Relaxed structures: I-42d CuAlS2(110) on P63mc CdS(11-20)

4 cells of CuAlS2(110) on 3 of CdS(11-20), with [1-10] along [1-100]; the film is strained by −2.9% and −3.7% in the plane and +2.9% along its normal. The learned potential PET-MAD placed the film on the substrate, for up to three pairs of terminations. DFT then relaxed up to 6 Å on each side of the interface, with the rest of the substrate held and the rest of the film rigid, and the same atoms of each slab alone.

The interface (40 Al, 54 Cd, 40 Cu and 134 S atoms), relaxed in r2SCAN+rVV10:
268
Lattice="0 7.1867 0 -20.2823 0 0 0 0 50.4" pbc="T T F"
S -19.54 2.268 6.921
S -12.779 2.268 6.921
S -6.018 2.268 6.921
S -16.159 4.918 6.925
S -9.399 4.918 6.925
S -2.638 4.918 6.925
Cd -17.235 2.802 7.54
Cd -10.474 2.802 7.54
Cd -3.713 2.802 7.54
Cd -13.854 4.382 7.539
Cd -7.093 4.382 7.539
Cd -0.332 4.382 7.539
Cd -13.53 1.165 9.042
Cd -6.769 1.165 9.042
Cd -0.008 1.165 9.042
Cd -16.911 6.02 9.046
Cd -10.15 6.02 9.046
Cd -3.39 6.02 9.046
S -16.096 1.238 9.143
S -9.335 1.238 9.143
S -2.574 1.238 9.143
S -19.477 5.948 9.142
S -12.716 5.948 9.142
S -5.955 5.948 9.142
S -19.473 2.373 11.164
Cd -16.926 2.417 11.236
S -12.713 2.373 11.164
Cd -10.165 2.417 11.236
S -5.952 2.373 11.164
Cd -3.404 2.417 11.236
S -16.093 4.813 11.165
Cd -13.544 4.767 11.236
S -9.332 4.813 11.165
Cd -6.784 4.767 11.236
S -2.571 4.813 11.165
Cd -0.023 4.767 11.236
Cd -20.28 1.198 13.261
S -16.059 1.198 13.261
Cd -13.519 1.198 13.261
S -9.299 1.198 13.261
Cd -6.758 1.198 13.261
S -2.538 1.198 13.261
S -19.44 5.989 13.261
Cd -16.899 5.989 13.261
S -12.679 5.989 13.261
Cd -10.138 5.989 13.261
S -5.918 5.989 13.261
Cd -3.378 5.989 13.261
S -19.44 2.396 15.336
Cd -16.899 2.396 15.336
S -12.679 2.396 15.336
Cd -10.138 2.396 15.336
S -5.918 2.396 15.336
Cd -3.378 2.396 15.336
Cd -20.28 4.791 15.336
S -16.059 4.791 15.336
Cd -13.519 4.791 15.336
S -9.299 4.791 15.336
Cd -6.758 4.791 15.336
S -2.538 4.791 15.336
Cd -20.28 1.198 17.41
S -16.059 1.198 17.41
Cd -13.519 1.198 17.41
S -9.299 1.198 17.41
Cd -6.758 1.198 17.41
S -2.538 1.198 17.41
S -19.44 5.989 17.41
Cd -16.899 5.989 17.41
S -12.679 5.989 17.41
Cd -10.138 5.989 17.41
S -5.918 5.989 17.41
Cd -3.378 5.989 17.41
S -19.39 2.553 19.344
Cd -3.435 2.467 19.378
Cd -16.856 2.555 19.382
Cd -6.781 4.693 19.418
S -15.913 4.876 19.375
Cd -10.169 2.295 19.547
Cd -13.372 4.693 19.476
S -9.322 4.709 19.48
Cd -0.1 4.88 19.494
S -12.714 2.231 19.627
S -5.962 2.287 19.557
S -2.639 4.867 19.569
S -2.214 1.235 21.241
Cd -17.025 6.193 21.228
Cd -19.92 1.384 21.514
S -16.218 1.41 21.519
Cd -13.774 0.816 21.576
Cd -6.8 1.013 21.638
S -12.459 5.822 21.578
S -6.003 5.804 21.567
S -19.527 6.089 21.551
Cd -3.512 6.29 21.573
S -9.332 1.129 21.708
Cd -9.899 5.823 21.71
Cd -2.889 2.98 22.787
Cd -13.692 4.277 23.127
S -15.887 5.262 23.165
S -5.139 1.984 23.326
Cd -16.979 3.049 23.4
S -19.435 2.776 23.525
Cd -6.367 4.333 23.619
S -8.952 4.404 23.616
Cd -0.324 5.147 23.682
S -13.175 1.947 23.833
Cd -10.495 1.955 23.805
S -2.933 5.19 23.777
S -10.953 6.963 25.393
S -0.537 7.122 25.519
Al -5.027 1.762 25.635
Cu -19.687 1.854 25.628
Cu -4.337 5.293 25.603
Al -9.615 5.215 25.654
S -6.009 6.975 25.743
Al -14.526 1.671 25.775
S -15.959 3.321 25.792
S -15.954 7.128 25.773
S -11.007 3.495 25.98
S -5.933 3.696 26.041
S -0.778 3.604 26.11
Cu -14.98 5.201 26.297
Cu -10.023 1.465 26.442
Al -20.21 5.497 26.846
S -3.418 1.58 27.4
Cu -1.861 7.045 27.42
Cu -11.876 7.108 27.497
Al -17.081 0.026 27.693
S -13.377 1.63 27.718
S -18.545 1.707 27.704
S -8.522 5.346 27.65
Al -7.067 7.02 27.704
S -8.319 1.709 27.824
Cu -17.041 3.384 27.753
Al -2.173 3.389 27.799
S -18.278 5.302 27.846
S -3.316 5.306 27.753
S -13.363 5.356 27.809
Al -12.173 3.477 27.863
Cu -7.118 3.627 27.945
Cu -4.408 1.669 29.506
Al -19.714 1.721 29.624
Cu -14.574 1.72 29.632
S -0.816 3.483 29.634
Cu -19.735 5.322 29.61
S -5.864 7.099 29.615
S -0.822 7.146 29.614
Al -9.586 1.683 29.674
S -15.924 3.525 29.717
S -10.888 3.487 29.687
S -5.776 3.489 29.729
Cu -9.579 5.311 29.675
Al -4.523 5.335 29.651
Al -14.649 5.356 29.66
S -15.965 7.142 29.653
S -10.937 7.11 29.658
S -18.524 1.722 31.549
S -8.383 1.722 31.549
S -13.453 5.316 31.549
S -3.312 5.316 31.549
S -13.443 1.703 31.604
S -3.302 1.703 31.604
Al -17.195 3.507 31.575
Cu -12.09 3.513 31.569
Al -7.053 3.507 31.575
Cu -1.949 3.513 31.569
S -18.514 5.297 31.604
S -8.373 5.297 31.604
Cu -17.161 7.106 31.569
Al -12.124 7.1 31.575
Cu -7.02 7.106 31.569
Al -1.983 7.1 31.575
Cu -19.696 1.718 33.498
Al -14.66 1.71 33.492
Cu -9.555 1.718 33.498
Al -4.519 1.71 33.492
S -15.978 3.5 33.465
S -10.918 3.519 33.519
S -5.837 3.5 33.465
S -0.777 3.519 33.519
Al -19.731 5.303 33.492
Cu -14.625 5.312 33.498
Al -9.589 5.303 33.492
Cu -4.484 5.312 33.498
S -15.989 7.112 33.519
S -10.908 7.093 33.465
S -5.848 7.112 33.519
S -0.767 7.093 33.465
S -18.514 1.703 35.443
S -13.453 1.722 35.388
S -8.373 1.703 35.443
S -3.312 1.722 35.388
Cu -17.161 3.513 35.407
Al -12.124 3.507 35.414
Cu -7.02 3.513 35.407
Al -1.983 3.507 35.414
S -18.524 5.316 35.388
S -13.443 5.297 35.443
S -8.383 5.316 35.388
S -3.302 5.297 35.443
Al -17.195 7.1 35.414
Cu -12.09 7.106 35.407
Al -7.053 7.1 35.414
Cu -1.949 7.106 35.407
Al -19.731 1.71 37.331
Cu -14.625 1.718 37.337
Al -9.589 1.71 37.331
Cu -4.484 1.718 37.337
S -10.908 3.5 37.304
S -0.767 3.5 37.304
Cu -19.696 5.312 37.337
Al -14.66 5.303 37.331
Cu -9.555 5.312 37.337
Al -4.519 5.303 37.331
S -15.978 7.093 37.304
S -5.837 7.093 37.304
S -15.989 3.519 37.358
S -5.848 3.519 37.358
S -10.918 7.112 37.358
S -0.777 7.112 37.358
Al -17.196 3.53 39.242
Cu -12.1 3.509 39.239
Al -7.055 3.53 39.242
Cu -1.958 3.509 39.239
Cu -17.17 7.102 39.239
Al -12.125 7.124 39.242
Cu -7.029 7.102 39.239
Al -1.984 7.124 39.242
S -18.527 1.736 39.254
S -13.469 1.707 39.269
S -8.386 1.736 39.254
S -3.328 1.707 39.269
S -18.54 5.3 39.269
S -13.456 5.329 39.254
S -8.399 5.3 39.269
S -3.315 5.329 39.254
S -15.907 3.554 41.073
S -5.766 3.554 41.073
S -10.837 7.147 41.073
S -0.696 7.147 41.073
Al -14.692 1.674 41.18
Al -4.551 1.674 41.18
S -10.894 3.442 41.168
S -0.753 3.442 41.168
Al -19.762 5.267 41.18
Al -9.621 5.267 41.18
S -15.965 7.036 41.168
S -5.824 7.036 41.168
Cu -19.466 1.692 41.407
Cu -9.325 1.692 41.407
Cu -14.395 5.286 41.407
Cu -4.254 5.286 41.407
Cu -17.581 3.432 42.48
Cu -7.439 3.432 42.48
Cu -12.51 7.025 42.48
Cu -2.369 7.025 42.48
Al -17.692 0.079 42.557
Al -7.551 0.079 42.557
Al -12.621 3.673 42.557
Al -2.48 3.673 42.557
S -13.545 1.749 43.087
S -3.404 1.749 43.087
S -18.616 5.342 43.087
S -8.475 5.342 43.087
S -18.569 1.777 43.501
S -8.427 1.777 43.501
S -13.498 5.37 43.501
S -3.357 5.37 43.501

The strained slab of I-42d CuAlS2(110) alone (40 Al, 40 Cu and 80 S atoms), relaxed in r2SCAN+rVV10:
160
Lattice="0 7.1867 0 -20.2823 0 0 0 0 32" pbc="T T F"
S -16.057 3.561 6.931
S -5.916 3.561 6.931
S -10.986 7.154 6.931
S -0.845 7.154 6.93
S -11.02 3.528 7.347
S -0.878 3.529 7.347
S -16.09 7.122 7.347
S -5.949 7.122 7.347
Cu -20.116 1.613 7.943
Cu -9.975 1.613 7.943
Al -15.16 1.863 7.873
Al -5.019 1.863 7.873
Cu -15.045 5.207 7.942
Cu -4.904 5.207 7.942
Al -20.23 5.456 7.873
Al -10.089 5.456 7.873
Cu -16.957 3.49 9.025
Cu -6.816 3.489 9.026
Cu -11.887 7.083 9.025
Cu -1.746 7.083 9.025
S -13.441 1.633 9.274
S -3.3 1.633 9.273
Al -12.162 3.458 9.26
Al -2.021 3.458 9.26
S -18.511 5.227 9.274
S -8.37 5.226 9.274
Al -17.233 7.051 9.26
Al -7.092 7.051 9.26
S -18.455 1.742 9.373
S -8.314 1.742 9.373
S -13.385 5.335 9.373
S -3.244 5.335 9.373
Al -19.743 1.721 11.212
Cu -14.652 1.703 11.211
Al -9.602 1.721 11.212
Cu -4.511 1.703 11.21
S -16.006 3.524 11.195
S -10.947 3.491 11.173
S -5.865 3.524 11.195
S -0.806 3.491 11.173
Cu -19.723 5.297 11.211
Al -14.672 5.315 11.212
Cu -9.582 5.297 11.211
Al -4.531 5.315 11.212
S -16.018 7.084 11.173
S -10.936 7.117 11.195
S -5.877 7.084 11.173
S -0.795 7.117 11.195
S -18.535 1.714 13.095
S -8.393 1.714 13.095
Al -17.206 3.499 13.122
Cu -12.101 3.505 13.115
Al -7.064 3.499 13.122
Cu -1.96 3.505 13.115
S -13.464 5.307 13.095
S -3.323 5.307 13.095
Cu -17.172 7.098 13.115
Al -12.135 7.092 13.122
Cu -7.031 7.098 13.115
Al -1.994 7.092 13.122
S -13.454 1.695 13.15
S -3.313 1.695 13.15
S -18.525 5.288 13.15
S -8.384 5.288 13.15
Cu -19.707 1.71 15.045
Al -14.671 1.701 15.039
Cu -9.566 1.71 15.045
Al -4.53 1.701 15.039
S -15.989 3.492 15.011
S -5.848 3.492 15.011
Al -19.742 5.295 15.039
Cu -14.636 5.303 15.045
Al -9.6 5.295 15.039
Cu -4.495 5.303 15.045
S -10.919 7.085 15.011
S -0.777 7.085 15.011
S -10.929 3.511 15.066
S -0.788 3.511 15.066
S -16 7.104 15.066
S -5.859 7.104 15.066
S -13.464 1.714 16.934
S -3.323 1.714 16.934
S -18.535 5.307 16.934
S -8.393 5.307 16.934
S -18.525 1.695 16.989
S -8.384 1.695 16.989
Cu -17.172 3.505 16.954
Al -12.135 3.499 16.961
Cu -7.031 3.505 16.954
Al -1.994 3.499 16.961
S -13.454 5.288 16.989
S -3.313 5.288 16.989
Al -17.206 7.092 16.961
Cu -12.101 7.098 16.954
Al -7.064 7.092 16.961
Cu -1.96 7.098 16.954
Al -19.742 1.701 18.878
Cu -14.636 1.71 18.884
Al -9.6 1.701 18.878
Cu -4.495 1.71 18.884
S -16 3.511 18.905
S -10.919 3.492 18.85
S -5.859 3.511 18.905
S -0.777 3.492 18.85
Cu -19.707 5.303 18.884
Al -14.671 5.295 18.878
Cu -9.566 5.303 18.884
Al -4.53 5.295 18.878
S -15.989 7.085 18.85
S -10.929 7.104 18.905
S -5.848 7.085 18.85
S -0.788 7.104 18.905
S -18.538 1.728 20.801
S -13.48 1.698 20.815
S -8.397 1.728 20.801
S -3.339 1.698 20.815
Al -17.207 3.522 20.789
Cu -12.11 3.501 20.785
Al -7.066 3.522 20.789
Cu -1.969 3.501 20.785
S -18.55 5.292 20.815
S -13.467 5.321 20.801
S -8.409 5.292 20.815
S -3.326 5.321 20.801
Cu -17.181 7.094 20.785
Al -12.136 7.115 20.789
Cu -7.04 7.094 20.785
Al -1.995 7.115 20.789
S -15.918 3.545 22.62
S -5.777 3.545 22.62
S -10.848 7.138 22.62
S -0.707 7.138 22.62
Al -14.703 1.665 22.727
Al -4.562 1.665 22.727
S -10.905 3.434 22.715
S -0.764 3.434 22.715
Al -19.773 5.259 22.727
Al -9.632 5.259 22.727
S -15.976 7.027 22.715
S -5.835 7.027 22.715
Cu -19.477 1.684 22.954
Cu -9.336 1.684 22.954
Cu -14.406 5.277 22.954
Cu -4.265 5.277 22.954
Cu -17.591 3.424 24.027
Cu -7.45 3.424 24.027
Cu -12.521 7.017 24.027
Cu -2.38 7.017 24.027
Al -17.703 0.071 24.103
Al -7.562 0.071 24.103
Al -12.632 3.664 24.103
Al -2.491 3.664 24.103
S -13.556 1.741 24.634
S -3.415 1.741 24.634
S -18.627 5.334 24.634
S -8.486 5.334 24.634
S -18.579 1.769 25.048
S -8.438 1.769 25.048
S -13.509 5.362 25.048
S -3.368 5.362 25.048
